Relaxed structures: I4/mmm In(101) on C2/m Sr2Ru3O10(100)

4 cells of In(101) on 1 of Sr2Ru3O10(100), with [10-1] along [010]; the film is strained by −1.1% and −4.1% in the plane and +4.3% along its normal. The learned potential PET-MAD placed the film on the substrate, for up to three pairs of terminations. DFT then relaxed up to 6 Å on each side of the interface, with the rest of the substrate held and the rest of the film rigid, and the same atoms of each slab alone.

The interface (In20O30Ru9Sr6), relaxed in r2SCAN+rVV10:
65
Lattice="5.5284 0 0 0 6.5412 0 0 0 40.96" pbc="T T F"
O 0.013 2.201 6.652
Sr 2.772 2.149 6.784
O 0.008 6.142 6.902
O 2.771 6.132 7.094
O 1.377 3.977 8.118
O 4.169 3.977 8.119
Ru 1.256 5.96 8.334
Ru 4.289 5.96 8.332
Ru 0.007 2.687 8.373
O 4.125 1.329 8.65
O 1.421 1.33 8.654
O 2.772 5.72 9.487
O 0.009 5.767 9.811
O 0.011 2.801 10.181
Sr 2.77 3.208 10.219
Sr 0 0.801 11.821
O 2.764 1.257 11.831
O 2.764 4.651 12.214
O 0 4.701 12.481
O 1.392 2.652 13.588
O 4.136 2.652 13.588
Ru 2.764 1.327 13.681
Ru 1.498 4.597 13.681
Ru 4.03 4.597 13.681
O 1.392 0.001 13.774
O 4.136 0.001 13.774
O 0 4.493 14.881
O 2.764 4.543 15.148
O 2.764 1.396 15.531
Sr 0 1.852 15.541
Sr 2.72 5.97 17.127
O 5.513 6.279 17.055
O 5.456 3.465 17.561
O 2.67 3.574 17.854
Ru 5.456 0.056 18.797
O 1.308 1.369 18.842
O 4.07 1.367 18.771
Ru 1.156 3.304 19.041
Ru 4.21 3.315 19.023
O 4.095 5.306 19.411
O 1.248 5.293 19.534
O 2.69 3.056 20.375
Sr 2.742 0.515 20.589
O 5.416 3.156 20.592
O 5.381 0.465 21.079
In 0.168 5.053 21.664
In 2.702 3.858 22.364
In 5.415 1.956 22.567
In 2.629 1.512 24.127
In 4.133 5.571 24.315
In 1.077 5.883 25.788
In 0.093 2.26 25.859
In 2.911 3.613 26.145
In 1.093 0.26 28.704
In 3.857 1.896 28.704
In 1.093 3.531 28.704
In 3.857 5.166 28.704
In 4.801 0.253 31.477
In 2.037 1.888 31.477
In 4.801 3.523 31.477
In 2.037 5.159 31.477
In 2.972 0.256 34.255
In 0.207 1.891 34.255
In 2.972 3.526 34.255
In 0.207 5.162 34.255

The strained slab of I4/mmm In(101) alone (In20), relaxed in r2SCAN+rVV10:
20
Lattice="5.5284 0 0 0 6.5412 0 0 0 25.6" pbc="T T F"
In 4.848 0.301 7.191
In 2.083 1.937 7.193
In 4.848 3.571 7.195
In 2.084 5.208 7.188
In 3.007 0.301 9.977
In 0.242 1.929 9.977
In 3.005 3.573 9.978
In 0.242 5.2 9.976
In 1.103 0.296 12.795
In 3.867 1.931 12.795
In 1.103 3.566 12.795
In 3.867 5.202 12.795
In 4.81 0.288 15.568
In 2.046 1.924 15.568
In 4.81 3.559 15.568
In 2.046 5.194 15.568
In 2.981 0.291 18.347
In 0.217 1.927 18.347
In 2.981 3.562 18.347
In 0.217 5.197 18.347
